Relaxed crystal structures

LaAuS (Pnma), relaxed in r2SCAN+rVV10:
{"group": "Pnma", "cell": {"a": 8.367, "b": 4.428, "c": 8.239}, "sites": [["La", "4c", 0.1846, 0.25, 0.1432], ["Au", "4c", 0.9867, 0.25, 0.6093], ["S", "4c", 0.3525, 0.25, 0.4341]]}

IrSI (Pnma), relaxed in r2SCAN+rVV10:
{"group": "Pnma", "cell": {"a": 6.531, "b": 3.644, "c": 12.117}, "sites": [["Ir", "4c", 0.2268, 0.25, -0.0034], ["S", "4c", 0.9232, 0.25, 0.096], ["I", "4c", 0.5781, 0.25, 0.8714]]}

PtSeS (Pnma), relaxed in r2SCAN+rVV10:
{"group": "Pnma", "cell": {"a": 6.231, "b": 3.634, "c": 11.182}, "sites": [["Pt", "4c", 0.2438, 0.25, -0.0007], ["S", "4c", 0.9162, 0.25, 0.1104], ["Se", "4c", 0.5848, 0.25, 0.8815]]}

WSeS (Pnma), relaxed in r2SCAN+rVV10:
{"group": "Pnma", "cell": {"a": 13.133, "b": 3.236, "c": 5.595}, "sites": [["W", "4c", 0.2502, 0.25, 0.2655], ["S", "4c", 0.1344, 0.25, 0.598], ["Se", "4c", 0.3802, 0.25, 0.6]]}
